Relaxed surfaces of W3NiGa2C (Fd-3m)

Miller indices refer to the conventional cell with roughly a = 11.3 Å. A slab's termination, or an adsorbate's site, needn't be the most stable one. Unless it was free, the lattice is the bulk crystal's, which may come from another functional.

A (111) slab (8 C, 16 Ga, 8 Ni and 24 W atoms), relaxed in r2SCAN with the first 21 atoms held:
56
Lattice="7.9573 0 0 -3.9786 6.8912 0 0 0 26.2933" pbc="T T F"
W 4.434 0.263 11.545
W 7.502 0.263 11.545
W 5.968 2.92 11.545
C 0 2.297 11.986
C 3.979 2.297 11.986
Ni -1.989 5.743 11.986
C 1.989 5.743 11.986
W 1.989 1.674 12.426
W 0.455 4.331 12.426
W 3.523 4.331 12.426
Ga -1.989 4.173 13.867
Ga -3.349 6.528 13.867
Ga -0.63 6.528 13.867
W -0.455 2.034 14.051
W 4.434 2.034 14.051
W 1.989 6.268 14.051
Ga 1.989 3.446 14.381
Ni 1.989 1.149 15.234
C 5.968 1.149 15.234
Ni 0 4.594 15.234
Ni 3.979 4.594 15.234
Ga -0.617 1.941 7.211
Ga 4.596 1.941 7.211
Ga 1.989 6.455 7.211
Ga -1.989 5.743 7.712
W 1.989 1.647 7.804
W 0.432 4.345 7.804
W 3.547 4.345 7.804
Ni -1.989 3.455 8.677
Ni -3.971 6.887 8.677
Ni -0.008 6.887 8.677
C 1.989 3.446 8.754
Ga 5.968 1.149 9.525
W 0.426 2.543 9.888
W 3.553 2.543 9.888
W 1.989 5.251 9.888
Ga 1.989 0.394 10.128
Ga -0.653 4.971 10.128
Ga 4.632 4.971 10.128
Ga -1.989 5.743 16.066
W 4.48 0.29 16.47
W 7.455 0.29 16.47
W 5.968 2.866 16.47
Ga 0.659 2.678 16.591
Ga 3.319 2.678 16.591
Ga 1.989 4.982 16.591
W 1.989 0.586 18.015
W -0.487 4.876 18.015
W 4.466 4.876 18.015
Ni 1.989 3.446 18.453
W -0.642 1.926 18.697
W 4.621 1.926 18.697
C -1.989 3.576 18.731
W 1.989 6.484 18.697
C -3.866 6.826 18.731
C -0.113 6.826 18.731

A (111) slab (8 C, 16 Ga, 8 Ni and 24 W atoms), relaxed in r2SCAN with the first 21 atoms held:
56
Lattice="7.9573 0 0 -3.9786 6.8912 0 0 0 26.8811" pbc="T T F"
W 1.989 1.674 11.059
W 0.455 4.331 11.059
W 3.523 4.331 11.059
Ga -1.989 4.173 12.5
Ga -3.349 6.528 12.5
Ga -0.63 6.528 12.5
W -0.455 2.034 12.683
W 4.434 2.034 12.683
W 1.989 6.268 12.683
Ga 1.989 3.446 13.014
Ni 1.989 1.149 13.867
C 5.968 1.149 13.867
Ni 0 4.594 13.867
Ni 3.979 4.594 13.867
Ga -1.989 5.743 14.72
W 4.434 0.263 15.051
W 7.502 0.263 15.051
W 5.968 2.92 15.051
Ga 0.63 2.661 15.234
Ga 3.349 2.661 15.234
Ga 1.989 5.016 15.234
C 1.989 3.446 7.627
Ni 4.048 0.04 7.701
Ni 7.888 0.04 7.701
Ni 5.968 3.365 7.701
Ga 5.968 1.149 7.96
W 0.483 2.576 8.591
W 3.496 2.576 8.591
W 1.989 5.185 8.591
Ga 1.989 0.378 8.692
Ga -0.667 4.979 8.692
Ga 4.646 4.979 8.692
W 4.459 0.277 10.18
W 7.477 0.277 10.18
W 5.968 2.891 10.18
C 0.011 2.303 10.603
C 3.968 2.303 10.603
C 1.989 5.73 10.603
Ni -1.989 5.743 10.674
W 1.989 0.683 16.673
W -0.403 4.827 16.673
W 4.382 4.827 16.673
C 4.005 0.015 17.074
C 7.931 0.015 17.074
Ni 1.989 3.446 17.066
C 5.968 3.415 17.074
W -0.409 2.061 17.62
W 4.388 2.061 17.62
W 1.989 6.215 17.62
W -1.989 4.175 18.936
W -3.347 6.526 18.936
W -0.632 6.526 18.936
Ga 1.989 1.936 19.157
Ga 0.682 4.2 19.157
Ga 3.297 4.2 19.157
Ga 5.968 1.149 19.539

A (100) slab (8 C, 16 Ga, 8 Ni and 24 W atoms), relaxed in r2SCAN:
56
Lattice="7.9573 0 0 0 7.9573 0 0 0 25.9933" pbc="T T F"
W 0.164 2.401 7.765
W 3.814 5.556 7.765
Ga 5.79 1.285 8.011
Ga 6.146 6.672 8.011
W 5.968 3.979 8.434
C 3.88 3.814 8.692
C 0.099 4.143 8.692
Ga 2.248 1.353 8.828
Ga 1.731 6.604 8.828
Ni 7.84 0.14 8.896
Ni 4.096 7.818 8.896
W 1.989 3.979 9.507
W 4.472 2.398 10.136
W 7.464 5.559 10.136
W 7.461 2.446 10.172
W 4.475 5.511 10.172
W 5.968 0 10.909
Ga 0.691 0.005 11.122
Ga 3.288 7.953 11.122
Ni 1.978 2.061 11.472
Ni 2 5.896 11.472
C 5.939 2.009 11.606
C 5.996 5.948 11.606
Ga 0.607 3.996 12.047
Ga 3.372 3.961 12.047
W 5.968 3.979 12.412
W 4.437 1.513 12.997
W 7.481 1.531 12.996
W 4.455 6.426 12.996
W 7.499 6.445 12.997
W 1.989 0 13.581
Ga 1.972 2.596 13.946
Ga 2.007 5.361 13.946
C 0.02 0.029 14.387
C 3.959 7.929 14.387
Ni 0.072 3.99 14.521
Ni 3.907 3.968 14.521
Ga 5.963 2.68 14.871
Ga 5.973 5.277 14.871
W 5.968 0 15.085
W 3.522 1.493 15.821
W 0.457 6.464 15.821
W 0.409 1.496 15.857
W 3.57 6.461 15.857
W 1.989 3.979 16.486
Ni 5.828 1.872 17.098
Ni 6.107 6.085 17.098
Ga 7.321 3.72 17.166
Ga 4.615 4.237 17.166
C 1.825 2.088 17.301
C 2.153 5.869 17.301
W 1.989 0 17.56
Ga 7.253 0.178 17.982
Ga 4.683 7.78 17.982
W 3.567 2.154 18.228
W 0.412 5.804 18.228

A (110) slab (12 C, 24 Ga, 12 Ni and 36 W atoms), relaxed in r2SCAN with the first 28 atoms held:
84
Lattice="7.9573 0 0 0 11.2533 0 0 0 25.3163" pbc="T T F"
Ni 0 0 11.349
Ni 3.979 0 11.349
W 5.968 2.05 11.349
Ga 0.63 2.368 11.349
Ga 3.349 2.368 11.349
W 1.989 4.864 11.349
C 0 5.627 11.349
C 3.979 5.627 11.349
W 5.968 6.39 11.349
Ga 4.608 8.885 11.349
Ga 7.328 8.885 11.349
W 1.989 9.203 11.349
Ga 1.989 0.445 12.708
Ga 5.968 10.808 12.708
W 4.434 4.22 12.883
W 7.502 4.22 12.883
W 0.455 7.033 12.883
W 3.523 7.033 12.883
Ni 1.989 2.813 13.338
C 5.968 2.813 13.338
C 1.989 8.44 13.338
Ni 5.968 8.44 13.338
W 4.434 1.407 13.793
W 7.502 1.407 13.793
W 0.455 9.847 13.793
W 3.523 9.847 13.793
Ga 1.989 5.181 13.968
Ga 5.968 6.072 13.968
Ga 0.611 3.202 7.148
Ga 3.368 3.202 7.148
Ga 4.59 8.051 7.148
Ga 7.346 8.051 7.148
C 0 0 7.184
C 3.979 0 7.184
W 1.989 0.595 7.507
Ni 0 5.627 7.524
Ni 3.979 5.627 7.524
W 5.968 10.658 7.507
W 5.968 3.789 7.622
W 1.989 7.464 7.622
Ga 1.989 5.007 8.638
Ga 5.968 6.246 8.638
W 4.505 1.372 8.787
W 7.431 1.372 8.787
W 0.527 9.881 8.787
W 3.452 9.881 8.787
Ni 1.989 2.699 9.311
Ni 5.968 8.554 9.311
C 5.968 2.783 9.379
C 1.989 8.47 9.379
W 4.47 4.26 9.813
W 7.466 4.26 9.813
W 0.491 6.993 9.813
W 3.487 6.993 9.813
Ga 1.989 0.434 10.062
Ga 5.968 10.819 10.062
C 0 0 15.315
C 3.979 0 15.315
W 1.989 0.751 15.298
Ga 0.684 3.284 15.33
Ga 3.295 3.284 15.33
Ni 0 5.627 15.302
Ni 3.979 5.627 15.302
Ga 4.662 7.969 15.33
Ga 7.274 7.969 15.33
W 5.968 10.502 15.298
W 5.968 3.596 15.359
W 1.989 7.657 15.359
W 4.523 1.407 16.805
W 7.413 1.407 16.805
W 0.544 9.846 16.805
W 3.434 9.846 16.805
Ni 1.989 2.747 17.288
Ni 5.968 8.506 17.288
C 5.968 2.791 17.518
W 4.505 4.253 17.471
W 7.431 4.253 17.471
W 0.526 7 17.471
W 3.453 7 17.471
C 1.989 8.463 17.518
Ga 1.989 0.539 17.957
Ga 5.968 10.714 17.957
Ga 1.989 4.95 18.103
Ga 5.968 6.303 18.103

A (211) slab (20 C, 40 Ga, 20 Ni and 60 W atoms), relaxed in r2SCAN with the first 52 atoms held:
140
Lattice="7.9573 0 0 0 19.4913 0 0 0 26.2253" pbc="T T F"
W 0.455 2.808 11.078
W 3.523 2.808 11.078
W 0.455 7.681 11.078
W 3.523 7.681 11.078
Ga 5.968 1.367 11.237
Ga 0.63 14.361 11.179
Ga 3.349 14.361 11.179
W 5.968 9.305 11.439
W 5.968 14.178 11.439
Ga 1.989 0.853 11.964
C 1.989 6.497 11.964
Ni 5.968 6.497 11.964
Ga 1.989 12.141 11.964
Ni 1.989 16.243 11.964
C 5.968 16.243 11.964
W 5.968 3.689 12.49
W 5.968 18.307 12.49
Ga 5.968 11.627 12.691
Ga 0.63 18.124 12.749
Ga 3.349 18.124 12.749
W 0.455 5.313 12.85
W 3.523 5.313 12.85
W 0.455 10.186 12.85
W 3.523 10.186 12.85
C 0 3.249 13.113
C 3.979 3.249 13.113
Ni 0 12.994 13.113
Ni 3.979 12.994 13.113
W 4.434 1.184 13.375
W 7.502 1.184 13.375
W 4.434 15.802 13.375
W 7.502 15.802 13.375
Ga 4.608 7.864 13.476
Ga 7.328 7.864 13.476
Ga 1.989 14.361 13.534
W 1.989 2.808 13.736
W 1.989 7.681 13.736
Ni 1.989 0 14.261
C 5.968 0 14.261
Ga 5.968 5.644 14.261
C 1.989 9.746 14.261
Ni 5.968 9.746 14.261
Ga 5.968 13.847 14.261
W 1.989 11.81 14.787
W 1.989 16.683 14.787
Ga 1.989 5.13 14.988
Ga 4.608 11.627 15.046
Ga 7.328 11.627 15.046
W 4.434 3.689 15.147
W 7.502 3.689 15.147
W 4.434 18.307 15.147
W 7.502 18.307 15.147
Ga 1.989 5.64 7.445
C 1.989 19.224 7.535
Ni 5.968 18.98 7.552
Ga 5.968 5.103 7.988
Ga 0.686 11.73 8.026
Ga 3.292 11.73 8.026
W 5.968 11.602 8.232
C 0.092 16.159 8.305
C 3.887 16.159 8.305
W 5.968 16.501 8.258
W 0.454 18.236 8.33
W 3.524 18.236 8.33
Ga 4.593 1.345 8.426
Ga 7.343 1.345 8.426
W 0.442 3.787 8.513
W 3.537 3.787 8.513
Ni 0.083 6.482 8.642
Ni 3.895 6.482 8.642
Ga 1.989 8.036 8.646
W 4.566 9.485 8.947
W 7.37 9.485 8.947
W 4.546 14.243 8.87
W 7.39 14.243 8.87
W 1.989 1.147 9.031
W 1.989 15.837 9.153
Ga 5.968 7.355 9.491
Ni 1.989 13.223 9.517
Ni 5.968 3.152 9.606
C 1.989 3.192 9.676
C 5.968 12.922 9.741
Ga 5.968 18.714 9.787
W 1.989 10.233 10.116
W 1.989 5.261 10.28
Ga 1.989 18.116 10.443
Ga 4.661 5.145 10.489
Ga 7.275 5.145 10.489
W 4.475 16.644 10.543
W 7.461 16.644 10.543
W 4.338 11.83 10.573
W 7.598 11.83 10.573
Ni 0.051 0.029 10.736
Ni 3.927 0.029 10.736
C 0.022 9.752 10.854
C 3.957 9.752 10.854
Ni 0.052 6.528 15.434
Ni 3.926 6.528 15.434
C 0.034 16.269 15.412
C 3.945 16.269 15.412
Ga 0.69 1.364 15.72
Ga 3.288 1.364 15.72
Ga 5.968 7.865 15.676
W 0.508 9.269 15.717
W 3.471 9.269 15.717
W 0.38 14.205 15.683
W 3.599 14.205 15.683
W 5.968 15.836 15.907
W 5.968 1.242 15.972
C 1.989 13.046 16.474
C 5.968 3.331 16.576
Ni 1.989 3.369 16.66
Ni 5.968 12.796 16.663
Ga 1.989 18.516 16.792
W 5.968 5.439 16.978
Ga 1.989 7.172 16.962
W 5.968 10.109 17.103
W 0.567 11.731 17.366
W 3.412 11.731 17.366
W 0.276 16.471 17.476
W 3.703 16.471 17.476
Ni 4.018 0.051 17.568
Ni 7.918 0.051 17.568
Ga 0.526 5.169 17.624
Ga 3.453 5.169 17.624
Ga 5.968 18.134 17.56
W 4.414 2.686 17.698
W 7.522 2.686 17.698
W 4.514 7.797 17.735
W 7.422 7.797 17.735
W 1.989 9.541 17.975
C 4.08 9.823 17.963
C 7.855 9.823 17.963
W 1.989 14.389 17.974
Ga 1.989 1.366 18.211
Ga 4.597 13.982 18.331
Ga 7.339 13.982 18.331
Ni 5.968 15.922 18.394
C 1.989 16.492 18.447
Ga 5.968 0.907 18.828

A (331) slab (16 C, 32 Ga, 16 Ni and 48 W atoms), relaxed in r2SCAN with the first 46 atoms held:
112
Lattice="7.9573 0 0 3.9786 17.3425 0 0 0 25.3114" pbc="T T F"
W 4.434 1.93 10.892
W 7.502 1.93 10.892
W 1.989 8.385 10.947
Ga 4.608 8.694 10.874
Ga 7.328 8.694 10.874
W 4.434 13.587 11.297
W 7.502 13.587 11.297
Ni 3.979 6.389 11.418
Ni 7.957 6.389 11.418
C 5.968 15.061 11.418
Ni 9.947 15.061 11.418
W 4.434 16.534 11.538
W 7.502 16.534 11.538
W 5.968 4.394 11.888
W 3.523 10.849 11.943
W 8.412 10.849 11.943
Ga 3.349 4.084 11.961
Ga 8.587 4.084 11.961
W 1.989 1.655 12.533
Ga 5.968 7.135 12.639
Ga 9.947 12.9 12.574
C 3.979 0.913 12.708
C 7.957 0.913 12.708
Ni 5.968 9.584 12.708
C 9.947 9.584 12.708
Ga 1.989 6.268 12.843
Ga 5.968 12.033 12.778
W 5.968 0.17 12.883
W 3.523 8.319 13.474
W 8.412 8.319 13.474
W 5.968 14.774 13.529
Ga 8.587 15.084 13.456
Ga 11.306 15.084 13.456
W 4.434 2.634 13.879
W 7.502 2.634 13.879
Ni 1.989 4.107 13.999
C 5.968 4.107 13.999
Ni 3.979 12.779 13.999
Ni 7.957 12.779 13.999
W 4.434 5.581 14.12
W 7.502 5.581 14.12
Ga 4.608 10.474 14.543
Ga 7.328 10.474 14.543
W 9.947 10.783 14.47
W 4.434 17.238 14.524
W 7.502 17.238 14.524
C 3.92 5.593 7.424
C 8.016 5.593 7.424
Ga 9.947 11.567 7.373
W 5.968 6.035 7.63
Ga 5.968 10.651 7.655
W 1.989 4.97 7.879
Ni 9.947 13.754 7.873
Ga 0.641 2.353 8.052
Ga 3.338 2.353 8.052
W 4.605 12.829 8.509
W 7.331 12.829 8.509
W 5.968 1.898 8.627
Ni 5.968 8.441 8.642
C 1.989 8.62 8.647
W 3.494 7.188 8.803
W 8.442 7.188 8.803
Ni 4.013 0.159 8.959
Ni 7.923 0.159 8.959
W 3.461 10.082 9.011
W 8.475 10.082 9.011
Ga 8.553 15.148 9.139
Ga 11.34 15.148 9.139
W 4.518 4.459 9.246
W 7.418 4.459 9.246
W 5.968 15.03 9.381
Ga 1.989 0.765 9.941
W 9.947 12.603 9.964
Ni 1.989 3.253 10.067
Ga 5.968 6.517 10.109
C 5.968 3.22 10.16
C 3.981 11.842 10.15
C 7.955 11.842 10.15
Ga 9.947 17.115 10.226
Ga 1.989 5.641 10.305
W 5.968 11.019 10.293
W 5.968 8.059 15.111
Ga 1.989 2.063 15.171
Ni 9.947 16.065 15.185
C 3.979 7.29 15.261
C 7.957 7.29 15.261
C 5.968 15.952 15.305
W 1.989 6.535 15.436
Ga 5.968 1.109 15.505
W 4.494 14.585 15.87
W 7.441 14.585 15.87
W 5.968 3.907 16.116
Ga 3.301 4.174 16.185
Ga 8.635 4.174 16.185
Ni 3.947 1.803 16.414
Ni 7.989 1.803 16.414
W 3.396 9.022 16.361
W 8.54 9.022 16.361
W 3.45 11.974 16.4
W 8.486 11.974 16.4
Ni 5.968 10.435 16.544
Ga 9.947 14.119 16.642
W 5.968 17.318 16.747
C 9.947 10.54 16.799
Ga 5.968 12.73 16.954
W 4.495 6.452 17.087
W 7.441 6.452 17.087
Ga 8.564 16.763 17.221
Ga 11.329 16.763 17.221
C 5.968 5.172 17.611
Ga 5.968 8.503 17.802
Ga 1.989 7.106 17.985

A (311) slab (16 C, 32 Ga, 16 Ni and 48 W atoms), relaxed in r2SCAN with the first 53 atoms held:
112
Lattice="7.9573 0 0 -3.9786 13.1956 0 0 0 29.2945" pbc="T T F"
Ni 1.989 0.6 11.745
C 5.968 0.6 11.745
Ni 0 7.198 11.745
Ni 3.979 7.198 11.745
Ga -1.989 8.617 11.922
W -0.455 4.387 11.976
W 4.434 4.387 11.976
Ga 1.989 8.238 12.728
W -1.989 11.122 12.752
W 0.455 12.784 12.824
W 3.523 12.784 12.824
Ga 0.63 2.209 12.996
Ga 3.349 2.209 12.996
W 5.968 2.074 13.284
Ni 1.989 4.199 13.442
C 5.968 4.199 13.442
C 0 10.796 13.442
C 3.979 10.796 13.442
W 5.968 6.323 13.6
Ga 0.63 6.188 13.887
Ga 3.349 6.188 13.887
W -0.455 8.809 14.06
W 4.434 8.809 14.06
W 1.989 10.471 14.132
Ga 1.989 0.16 14.156
W -0.455 4.011 14.908
W 4.434 4.011 14.908
Ga 1.989 12.976 14.961
Ni 0 1.2 15.138
Ni 3.979 1.2 15.138
C -1.989 7.797 15.138
Ni 1.989 7.797 15.138
Ga 1.989 2.619 15.315
W -0.455 11.584 15.369
W 4.434 11.584 15.369
Ga 5.968 2.24 16.121
W 1.989 5.124 16.145
W -0.455 6.786 16.217
W 4.434 6.786 16.217
Ga 0.63 9.407 16.389
Ga 3.349 9.407 16.389
W -1.989 9.271 16.677
C 0 4.798 16.835
C 3.979 4.798 16.835
C -1.989 11.396 16.835
Ni 1.989 11.396 16.835
W 1.989 0.325 16.993
Ga 4.608 0.19 17.28
Ga 7.328 0.19 17.28
W 0.455 2.811 17.453
W 3.523 2.811 17.453
W 5.968 4.473 17.525
Ga 1.989 7.357 17.549
Ga 1.989 12.157 7.431
Ga 5.968 1.507 8.087
Ga -1.989 11.676 8.06
W 0.609 3.147 8.307
W 3.37 3.147 8.307
Ni 0.061 13.094 8.489
Ni 3.918 13.094 8.489
W 0.469 10.487 8.816
W 3.51 10.487 8.816
Ga 1.989 1.025 9.012
Ga -0.553 8.06 9.318
Ga 4.532 8.06 9.318
W 5.968 3.741 9.489
W 0.559 5.483 9.5
W 3.419 5.483 9.5
W 1.989 7.973 9.92
Ni -1.989 10.007 9.921
C -0.006 3.554 10.147
C 3.985 3.554 10.147
C 1.989 10.096 10.104
W 1.989 12.238 10.304
Ga 5.968 6.182 10.497
Ga -3.279 12.159 10.536
Ga -0.699 12.159 10.536
W 4.474 1.539 10.584
W 7.461 1.539 10.584
W 1.989 3.176 10.793
W 0.413 9.973 11.514
W 3.566 9.973 11.514
Ga 1.989 5.76 11.633
Ga -1.989 7.013 18.349
W -0.495 11.264 18.307
W 4.474 11.264 18.307
C 1.989 1.818 18.524
Ni 5.968 1.645 18.647
Ni 0.065 8.389 18.573
Ni 3.913 8.389 18.573
Ga 1.989 9.857 18.679
W 0.418 5.49 18.832
W 3.56 5.49 18.832
Ga -1.989 9.346 19.364
W 1.989 12.316 19.51
W 0.574 0.681 19.577
W 3.404 0.681 19.577
W 1.989 3.559 19.778
Ga -0.68 3.235 19.981
Ga 4.658 3.235 19.981
Ni 5.968 5.361 19.996
W 1.989 7.466 20.239
C 1.989 5.477 20.386
C 0.114 12.049 20.443
C 3.864 12.049 20.443
W -1.989 11.756 20.539
W 0.356 9.959 20.758
W 3.623 9.959 20.758
Ga -0.668 7.28 20.863
Ga 4.646 7.28 20.863
C 1.989 9.183 21.531
Ni -1.989 9.312 21.621
